Relaxed structures from a DFT study of these cases, among others:
- the reaction Al(C2H5)2* + F* + C2H6(g) → Al(C2H5)3* + HF(g) at a top Al atom (originally bonded to 3 O and 3 F) on fluorinated α-Al2O3(0001), with 15.3 F per nm²
- the reaction Al(C2H5)3* → Al vacancy + Al(C2H5)3(g) at a top Al atom (originally bonded to 3 O and 3 F) on fluorinated α-Al2O3(0001), with 15.3 F per nm²
- the reaction Al* + 3 F* → Al vacancy + AlF3(g) at a top Al atom (originally bonded to 3 O and 3 F) on fluorinated α-Al2O3(0001), with 15.3 F per nm²
- the reaction Al* + 3 F* + 3 C2H6(g) → Al vacancy + Al(C2H5)3(g) + 3 HF(g) at a top Al atom (originally bonded to 3 O and 3 F) on fluorinated α-Al2O3(0001), with 15.3 F per nm²
- gaseous Al(C2H5)3
- the reaction Al(C2H5)2* + F* + Zn(C2H5)2(g) → Al(C2H5)3* + ZnF(C2H5)(g) at a top Al atom (originally bonded to 3 O and 3 F) on fluorinated α-Al2O3(0001), with 15.3 F per nm²
- the reaction Al* + 3 F* + 3 Zn(C2H5)2(g) → Al vacancy + Al(C2H5)3(g) + 3 ZnF(C2H5)(g) at a top Al atom (originally bonded to 3 O and 3 F) on fluorinated α-Al2O3(0001), with 15.3 F per nm²
- a top Al atom (originally bonded to 3 O and 3 F) carrying 2 C2H5 (the surface has 2 F fewer) on fluorinated α-Al2O3(0001), with 15.3 F per nm²

They can include metastable forms and reference structures, such as a clean host or a free molecule. Learned potentials proposed many of the starting structures, and made any amorphous part.

A slab (42 Al, 6 C, 39 F, 15 H and 42 O atoms), relaxed in r2SCAN+rVV10 with the first 28 atoms held:
144
Lattice="12.5758 0 0 -6.2879 10.891 0 0 0 25" pbc="T T F"
F 10.91 0.639 6
F 1.387 1.123 6.001
F 3.873 1.349 6.001
F 6.419 2.195 6.001
F 9.472 2.679 6
F -0.618 2.905 6
F 1.928 3.751 6
F 4.981 4.235 6
F 7.466 4.461 6
F -2.563 5.307 6
F 0.489 5.791 6
F 2.975 6.017 6
F 5.521 6.863 6
F -4.002 7.347 6
F -1.516 7.573 6
F 1.03 8.419 6.001
F 4.082 8.903 6
F 6.568 9.129 6
F -3.462 9.975 6
F -0.409 10.459 6
F 2.077 10.684 6
Al 5.391 1.038 6.824
Al 0.899 2.593 6.824
Al 8.984 4.149 6.824
Al 4.492 5.705 6.824
Al 0.001 7.261 6.824
Al -4.491 8.817 6.824
Al 3.594 10.373 6.824
Al 6.288 3.632 7.144
Al 1.8 5.187 7.145
Al -2.696 6.743 7.147
Al 0.898 9.851 7.148
Al 2.672 0.51 7.163
Al 10.8 2.057 7.16
Al 5.396 8.323 7.166
O 9.578 0.934 8.049
O 2.311 2.133 8.042
O 6.981 7.828 8.044
O 4.278 0.076 8.073
O 6.768 0.549 8.07
O -0.201 1.633 8.086
O 5.123 2.482 8.064
O 7.867 3.191 8.066
O 10.369 3.663 8.075
O 0.633 4.049 8.056
O 3.386 4.755 8.066
O 5.88 5.218 8.065
O 8.711 5.584 8.071
O -1.112 6.297 8.073
O 1.387 6.781 8.07
O 4.216 7.151 8.072
O -3.097 8.321 8.064
O -0.281 8.703 8.074
O 2.469 9.413 8.068
O 4.971 9.903 8.092
O -4.771 10.248 8.087
Al 8.071 1.555 8.859
Al 3.606 3.124 8.867
Al -0.884 4.662 8.863
Al 7.185 6.22 8.873
Al 2.696 7.787 8.873
Al -1.81 9.329 8.875
Al -6.281 10.886 9.136
Al 5.393 1.034 9.412
Al 0.933 2.576 9.392
Al 8.971 4.163 9.409
Al 4.494 5.706 9.417
Al -0.002 7.261 9.431
Al -4.519 8.806 9.409
Al 3.599 10.386 9.409
O 11.121 0.511 10.229
O 1.162 1.008 10.213
O 3.89 1.681 10.228
O 6.69 2.039 10.242
O 9.166 2.525 10.241
O -0.589 3.222 10.204
O 2.221 3.61 10.232
O 4.709 4.077 10.243
O 7.461 4.773 10.245
O 5.802 6.692 10.236
O 8.308 7.162 10.239
O 6.576 9.382 10.221
O -3.208 9.805 10.236
O 8.346 0.117 10.25
O -2.283 5.11 10.27
O 0.218 5.63 10.254
O 2.987 6.351 10.252
O -1.523 7.881 10.261
O 1.301 8.264 10.253
O 3.809 8.764 10.251
O -0.716 10.306 10.269
Al 10.77 2.061 10.926
Al 2.658 0.561 11.009
Al 5.446 8.329 11.066
Al 6.283 3.635 11.16
Al 1.816 5.195 11.158
Al -2.695 6.714 11.169
Al 0.873 9.851 11.164
Al 8.063 1.549 11.461
Al 3.587 3.106 11.469
Al -0.87 4.631 11.468
Al 7.182 6.231 11.471
Al 2.719 7.798 11.471
Al -1.847 9.334 11.481
F 7.053 0.407 12.323
F 9.623 1.231 12.347
F 2.54 1.923 12.274
F 5.102 2.792 12.31
F 7.605 3.013 12.316
F -1.738 3.291 12.278
F 0.644 4.345 12.31
F 3.116 4.57 12.319
F 6.159 5.071 12.315
F 8.685 5.895 12.322
F -1.406 6.057 12.342
F 1.709 6.632 12.323
F 4.259 7.588 12.307
F 6.697 7.721 12.293
F -2.833 8.144 12.324
F -0.329 9.063 12.336
F 2.194 9.257 12.308
H 4.904 10.059 12.307
F -2.529 10.742 12.326
H -5.133 10.182 12.669
H 0.416 0.908 12.766
C -5.845 10.811 13.229
C 5.34 10.188 13.318
H 5.375 9.213 13.806
H 0.872 0.065 14.223
Al 10.31 0.498 14.24
H -0.668 2.54 14.47
H 9.576 3.603 14.459
H 2.007 9.802 14.669
H 7.856 0.575 14.937
C 11.077 2.118 15.046
C 2.377 10.74 15.09
C 10.047 3.213 15.365
H -2.088 4.065 15.89
H 11.543 1.786 15.987
H 9.24 2.831 15.996
C 2.613 10.567 16.602
H 3.379 9.814 16.81
H 9.236 0.605 17.071
H 1.709 10.251 17.129

A slab (42 Al, 6 C, 39 F, 15 H and 42 O atoms), relaxed in r2SCAN+rVV10 with the first 28 atoms held:
144
Lattice="12.5758 0 0 -6.2879 10.891 0 0 0 25" pbc="T T F"
F 10.91 0.639 6
F 1.387 1.123 6.001
F 3.873 1.349 6.001
F 6.419 2.195 6.001
F 9.472 2.679 6
F -0.618 2.905 6
F 1.928 3.751 6
F 4.981 4.235 6
F 7.466 4.461 6
F -2.563 5.307 6
F 0.489 5.791 6
F 2.975 6.017 6
F 5.521 6.863 6
F -4.002 7.347 6
F -1.516 7.573 6
F 1.03 8.419 6.001
F 4.082 8.903 6
F 6.568 9.129 6
F -3.462 9.975 6
F -0.409 10.459 6
F 2.077 10.684 6
Al 5.391 1.038 6.824
Al 0.899 2.593 6.824
Al 8.984 4.149 6.824
Al 4.492 5.705 6.824
Al 0.001 7.261 6.824
Al -4.491 8.817 6.824
Al 3.594 10.373 6.824
Al 6.289 3.63 7.143
Al 1.798 5.187 7.149
Al -2.695 6.743 7.146
Al 0.899 9.854 7.147
Al 2.672 0.511 7.163
Al 10.799 2.058 7.164
Al 5.395 8.322 7.162
O 9.578 0.932 8.043
O 2.307 2.132 8.044
O 6.981 7.827 8.046
O 4.279 0.077 8.071
O 6.769 0.553 8.068
O -0.202 1.639 8.093
O 5.122 2.484 8.061
O 7.87 3.193 8.062
O 10.376 3.667 8.075
O 0.627 4.047 8.07
O 3.383 4.754 8.068
O 5.879 5.215 8.062
O 8.716 5.584 8.069
O -1.111 6.301 8.073
O 1.389 6.782 8.074
O 4.216 7.148 8.072
O -3.096 8.322 8.061
O -0.278 8.706 8.075
O 2.468 9.412 8.063
O 4.974 9.898 8.085
O -4.773 10.247 8.086
Al 8.078 1.559 8.863
Al 3.602 3.119 8.865
Al -0.891 4.669 8.868
Al 7.19 6.212 8.867
Al 2.698 7.791 8.874
Al -1.809 9.332 8.872
Al 6.289 10.885 9.133
Al 5.404 1.039 9.408
Al 0.915 2.577 9.411
Al 8.981 4.155 9.413
Al 4.489 5.697 9.41
Al 0.002 7.268 9.432
Al -4.516 8.806 9.405
Al 3.596 10.392 9.403
O 8.34 0.117 10.235
O 11.128 0.49 10.215
O 1.165 0.999 10.217
O 3.899 1.686 10.221
O 6.697 2.044 10.237
O 9.187 2.532 10.229
O 2.219 3.611 10.235
O 4.709 4.077 10.241
O 7.466 4.776 10.242
O 5.801 6.677 10.226
O 8.308 7.164 10.235
O 3.808 8.763 10.233
O 6.58 9.384 10.23
O -3.204 9.807 10.225
O -0.606 3.205 10.274
O -2.277 5.119 10.27
O 0.222 5.632 10.252
O 3 6.359 10.267
O -1.521 7.889 10.259
O 1.302 8.269 10.262
O -0.718 10.314 10.272
Al 2.675 0.569 10.984
Al 10.772 2.001 11.008
Al 5.445 8.298 11.003
Al 6.288 3.633 11.156
Al 1.824 5.203 11.161
Al -2.694 6.725 11.163
Al 0.873 9.867 11.169
Al 8.087 1.558 11.459
Al 3.59 3.11 11.469
Al -0.87 4.652 11.47
Al 7.189 6.228 11.47
Al 2.722 7.823 11.48
Al -1.85 9.34 11.478
F 7.064 0.423 12.323
F 9.644 1.25 12.254
F 2.542 1.92 12.261
F 5.105 2.792 12.307
F 7.608 3.025 12.303
F 0.648 4.362 12.305
F 3.121 4.572 12.321
F 6.159 5.075 12.31
F 8.692 5.9 12.32
F -1.394 6.091 12.332
F 1.733 6.641 12.334
F 4.284 7.718 12.324
F 6.688 7.727 12.271
F -2.84 8.151 12.317
F -0.336 9.079 12.34
F 2.184 9.273 12.323
F -2.568 10.733 12.325
H -0.107 1.3 12.397
F -1.799 3.397 12.388
H 6.277 9.83 13.226
H 4.577 10.354 13.165
C -0.29 1.102 13.475
C 5.547 10.537 13.634
H 0.731 1.205 13.866
Al -1.322 2.536 14.413
H 1.716 3.536 14.427
H 8.517 4.096 14.452
H 8.85 1.555 14.625
H -0.422 4.948 14.64
H 5.426 10.268 14.686
C 9.469 2.263 15.184
C -0.278 4.013 15.196
C 8.709 3.583 15.398
C 1.224 3.748 15.378
H 1.747 4.597 15.828
H 7.74 3.435 15.883
H 1.402 2.885 16.025
H 9.28 4.275 16.023
H 9.62 1.783 16.163
H -0.728 4.218 16.177

A slab (42 Al, 6 C, 39 F, 15 H and 42 O atoms), relaxed in r2SCAN+rVV10 with the first 28 atoms held:
144
Lattice="12.5758 0 0 -6.2879 10.891 0 0 0 25" pbc="T T F"
F 10.91 0.639 6
F 1.387 1.123 6.001
F 3.873 1.349 6.001
F 6.419 2.195 6.001
F 9.472 2.679 6
F -0.618 2.905 6
F 1.928 3.751 6
F 4.981 4.235 6
F 7.466 4.461 6
F -2.563 5.307 6
F 0.489 5.791 6
F 2.975 6.017 6
F 5.521 6.863 6
F -4.002 7.347 6
F -1.516 7.573 6
F 1.03 8.419 6.001
F 4.082 8.903 6
F 6.568 9.129 6
F -3.462 9.975 6
F -0.409 10.459 6
F 2.077 10.684 6
Al 5.391 1.038 6.824
Al 0.899 2.593 6.824
Al 8.984 4.149 6.824
Al 4.492 5.705 6.824
Al 0.001 7.261 6.824
Al -4.491 8.817 6.824
Al 3.594 10.373 6.824
Al 6.289 3.631 7.143
Al 1.798 5.186 7.148
Al -2.695 6.743 7.147
Al 0.899 9.854 7.147
Al 2.672 0.511 7.163
Al 10.799 2.058 7.162
Al 5.395 8.322 7.162
O 9.576 0.933 8.043
O 2.309 2.132 8.044
O 6.98 7.827 8.047
O 4.279 0.077 8.072
O 6.769 0.553 8.069
O -0.201 1.637 8.089
O 5.122 2.483 8.062
O 7.868 3.194 8.063
O 10.374 3.666 8.074
O 0.629 4.048 8.067
O 3.383 4.754 8.069
O 5.879 5.215 8.062
O 8.716 5.584 8.07
O -1.11 6.299 8.075
O 1.39 6.781 8.076
O 4.216 7.148 8.072
O -3.096 8.322 8.062
O -0.278 8.705 8.075
O 2.467 9.412 8.063
O 4.973 9.898 8.084
O -4.772 10.247 8.086
Al 8.076 1.56 8.866
Al 3.603 3.119 8.866
Al -0.889 4.664 8.871
Al 7.19 6.211 8.868
Al 2.697 7.792 8.873
Al -1.808 9.331 8.873
Al -6.288 10.889 9.13
Al 5.404 1.04 9.41
Al 0.919 2.577 9.407
Al 8.979 4.156 9.412
Al 4.488 5.695 9.409
Al 0.001 7.264 9.434
Al -4.516 8.808 9.405
Al 3.594 10.395 9.4
O 8.34 0.117 10.238
O 11.126 0.494 10.212
O 1.166 1.001 10.213
O 3.898 1.686 10.224
O 6.697 2.044 10.242
O 9.181 2.53 10.228
O 2.22 3.612 10.237
O 4.709 4.077 10.243
O 7.466 4.779 10.243
O 5.8 6.676 10.225
O 8.307 7.166 10.238
O 3.806 8.763 10.226
O 6.577 9.388 10.226
O -3.205 9.807 10.227
O -0.603 3.206 10.254
O -2.279 5.114 10.272
O 0.223 5.629 10.258
O 3.003 6.36 10.272
O -1.521 7.887 10.259
O 1.301 8.268 10.262
O -0.719 10.314 10.273
Al 2.672 0.569 10.986
Al 10.764 2.01 10.996
Al 5.443 8.295 10.985
Al 6.289 3.636 11.156
Al 1.823 5.202 11.165
Al -2.691 6.72 11.165
Al 0.872 9.867 11.17
Al 8.092 1.556 11.467
Al 3.589 3.108 11.472
Al -0.871 4.633 11.476
Al 7.188 6.239 11.474
Al 2.721 7.826 11.48
Al -1.85 9.338 11.48
F 7.064 0.423 12.328
F 9.654 1.243 12.263
F 2.537 1.92 12.264
F 5.106 2.795 12.309
F 7.614 3.031 12.303
F 0.649 4.355 12.316
F 3.12 4.569 12.326
F 6.158 5.082 12.311
F 8.689 5.905 12.325
F -1.394 6.079 12.33
F 1.738 6.642 12.338
F 6.682 7.748 12.267
F 4.288 7.752 12.326
F -2.835 8.147 12.32
F -0.336 9.079 12.342
F 2.183 9.275 12.321
F -2.566 10.734 12.326
H -0.089 1.32 12.418
F -1.762 3.342 12.359
H 0.79 0.149 13.347
H 11.603 0.11 13.375
C -0.109 0.779 13.379
H 3.081 10.794 14.335
H 0.748 2.417 14.483
H 0.268 5.322 14.541
C -0.118 1.75 14.56
H 8.332 2.218 14.603
H -2.3 5.273 14.634
Al 10.813 2.803 14.888
C 9.146 0.332 15.313
C 9.126 1.866 15.273
C -1.678 4.712 15.345
H 0.047 1.17 15.479
C -0.3 5.375 15.471
H 1.9 10.802 15.631
H -0.37 6.432 15.743
H 3.617 10.848 16.004
H 0.309 4.886 16.235
H 8.817 2.247 16.257
H -2.219 4.813 16.296

A slab (42 Al, 6 C, 39 F, 15 H and 42 O atoms), relaxed in r2SCAN+rVV10 with the first 28 atoms held:
144
Lattice="12.5758 0 0 -6.2879 10.891 0 0 0 25" pbc="T T F"
F 10.91 0.639 6
F 1.387 1.123 6.001
F 3.873 1.349 6.001
F 6.419 2.195 6.001
F 9.472 2.679 6
F -0.618 2.905 6
F 1.928 3.751 6
F 4.981 4.235 6
F 7.466 4.461 6
F -2.563 5.307 6
F 0.489 5.791 6
F 2.975 6.017 6
F 5.521 6.863 6
F -4.002 7.347 6
F -1.516 7.573 6
F 1.03 8.419 6.001
F 4.082 8.903 6
F 6.568 9.129 6
F -3.462 9.975 6
F -0.409 10.459 6
F 2.077 10.684 6
Al 5.391 1.038 6.824
Al 0.899 2.593 6.824
Al 8.984 4.149 6.824
Al 4.492 5.705 6.824
Al 0.001 7.261 6.824
Al -4.491 8.817 6.824
Al 3.594 10.373 6.824
Al 6.289 3.631 7.143
Al 1.798 5.186 7.148
Al -2.694 6.743 7.148
Al 0.898 9.854 7.147
Al 2.672 0.511 7.163
Al 10.799 2.058 7.162
Al 5.395 8.322 7.162
O 9.575 0.934 8.042
O 2.309 2.132 8.045
O 6.981 7.827 8.047
O 4.278 0.077 8.072
O 6.768 0.554 8.068
O -0.2 1.637 8.088
O 5.122 2.483 8.062
O 7.868 3.194 8.063
O 10.373 3.667 8.074
O 0.629 4.048 8.066
O 3.384 4.755 8.069
O 5.879 5.216 8.063
O 8.716 5.585 8.072
O -1.111 6.298 8.076
O 1.389 6.781 8.075
O 4.216 7.148 8.072
O -3.096 8.322 8.064
O -0.279 8.704 8.075
O 2.467 9.412 8.062
O 4.973 9.898 8.083
O -4.771 10.247 8.087
Al 8.075 1.56 8.864
Al 3.603 3.12 8.866
Al -0.888 4.662 8.872
Al 7.19 6.212 8.869
Al 2.697 7.791 8.873
Al -1.808 9.331 8.873
Al -6.287 10.888 9.13
Al 5.402 1.039 9.409
Al 0.92 2.576 9.407
Al 8.978 4.158 9.413
Al 4.489 5.697 9.41
Al 0.001 7.263 9.435
Al -4.515 8.808 9.407
Al 3.592 10.394 9.398
O 8.337 0.118 10.234
O 11.124 0.496 10.204
O 1.165 1 10.217
O 3.896 1.686 10.223
O 6.694 2.046 10.241
O 9.179 2.533 10.228
O -0.603 3.206 10.248
O 2.22 3.613 10.236
O 4.708 4.077 10.243
O 7.464 4.78 10.245
O 5.799 6.68 10.227
O 8.309 7.165 10.242
O 3.807 8.765 10.227
O 6.579 9.388 10.225
O -3.205 9.805 10.232
O -2.279 5.108 10.282
O 0.221 5.63 10.258
O 3.003 6.361 10.271
O -1.522 7.883 10.263
O 1.302 8.269 10.261
O -0.718 10.311 10.268
Al 2.674 0.567 10.99
Al 10.762 2.006 10.99
Al 5.444 8.302 10.991
Al 6.286 3.637 11.158
Al 1.825 5.206 11.165
Al -2.691 6.716 11.173
Al 0.873 9.867 11.166
Al 8.083 1.558 11.463
Al 3.586 3.109 11.471
Al -0.865 4.626 11.478
Al 7.185 6.24 11.475
Al 2.723 7.829 11.479
Al -1.846 9.337 11.48
F 7.056 0.422 12.321
F 9.638 1.243 12.255
F 2.529 1.921 12.262
F 5.102 2.795 12.31
F 7.607 3.027 12.309
F 0.658 4.365 12.311
F 3.123 4.571 12.325
F 6.155 5.083 12.312
F 8.683 5.908 12.331
F -1.402 6.058 12.348
F 1.74 6.646 12.338
F 6.682 7.749 12.27
F 4.287 7.751 12.327
F -2.83 8.148 12.325
F -0.331 9.075 12.338
F 2.185 9.28 12.318
F -2.54 10.744 12.319
H -0.076 0.959 12.425
F -1.709 3.303 12.376
H 5.139 10.73 13.243
C 12.199 0.597 13.426
H -4.979 10.057 13.411
C -5.427 10.824 14.054
H 1.639 0.66 14.293
H 9.062 0.024 14.435
Al -1.109 2.08 14.537
H 8.996 2.576 14.681
H 1.114 3.359 14.687
H -0.217 4.444 14.984
H -5.69 10.314 14.985
C 0.15 3.433 15.202
C 9.66 1.949 15.294
C 9.075 0.533 15.4
H 8.048 0.533 15.777
H 3.374 10.798 16.078
H 9.649 2.429 16.281
C 0.363 3.296 16.721
H 0.775 2.318 16.989
H 1.057 4.047 17.111
H -0.574 3.408 17.273

A molecule (2 Al, 12 C and 30 H atoms), relaxed in r2SCAN+rVV10:
44
pbc="F F F"
Al -0.876 -0.211 -0.902
C 1.221 -0.155 -1.206
C 1.065 0.356 -2.658
H 1.519 -1.209 -1.223
H 2.112 0.368 -0.827
H 0.251 -0.145 -3.192
H 1.973 0.173 -3.236
H 0.855 1.426 -2.684
C -1.518 -1.936 -1.596
C -0.672 -3.185 -1.324
H -1.682 -1.837 -2.677
H -2.525 -2.086 -1.183
H 0.308 -3.118 -1.803
H -1.143 -4.1 -1.694
H -0.49 -3.33 -0.256
C -1.767 1.471 -1.414
C -3.076 1.746 -0.659
H -1.977 1.432 -2.491
H -1.089 2.322 -1.287
H -2.9 1.881 0.411
H -3.787 0.921 -0.763
H -3.584 2.648 -1.013
Al 0.854 0.311 0.894
C 0.948 2.267 1.115
C 2.054 2.942 0.291
H 1.111 2.483 2.179
H -0.016 2.73 0.875
H 3.039 2.516 0.506
H 2.127 4.016 0.484
H 1.885 2.824 -0.782
C 2.13 -0.867 1.819
C 1.887 -2.379 1.765
H 2.204 -0.547 2.866
H 3.122 -0.647 1.399
H 1.815 -2.745 0.738
H 0.953 -2.653 2.263
H 2.683 -2.95 2.252
C -1.085 -0.463 1.255
C -1.202 0.279 2.607
H -2.101 -0.419 0.83
H -0.921 -1.53 1.44
H -1.456 1.33 2.465
H -0.272 0.246 3.184
H -1.972 -0.174 3.235

A molecule (2 Al, 12 C and 30 H atoms), relaxed in r2SCAN+rVV10:
44
pbc="F F F"
Al 0.011 -1.487 0.604
C 0.741 -2.706 -0.765
C -0.192 -3.051 -1.934
H 1.041 -3.633 -0.259
H 1.674 -2.29 -1.164
H -0.472 -2.158 -2.499
H -1.12 -3.515 -1.59
H 0.265 -3.747 -2.643
C -0.535 -2.167 2.369
C -0.495 -1.203 3.562
H 0.116 -3.026 2.583
H -1.538 -2.605 2.283
H -1.107 -0.313 3.394
H 0.521 -0.853 3.758
H -0.853 -1.668 4.486
C 1.521 0.015 1.026
C 2.789 0.562 0.339
H 1.831 -0.943 1.48
H 1.277 0.626 1.902
H 3.065 -0.044 -0.524
H 3.636 0.583 1.028
H 2.651 1.586 -0.018
Al 0.15 0.868 -0.366
C -0.333 2.636 0.34
C -1.44 3.319 -0.478
H 0.566 3.266 0.319
H -0.622 2.593 1.396
H -2.38 2.761 -0.431
H -1.17 3.394 -1.535
H -1.656 4.333 -0.131
C 0.725 0.738 -2.251
C 1.58 1.902 -2.774
H 1.235 -0.212 -2.452
H -0.194 0.686 -2.852
H 2.567 1.921 -2.307
H 1.743 1.847 -3.854
H 1.115 2.87 -2.569
C -1.626 -0.359 -0.182
C -2.646 0.063 0.887
H -1.908 -1.347 -0.582
H -1.802 0.243 -1.089
H -2.683 -0.655 1.705
H -3.654 0.139 0.472
H -2.396 1.032 1.32
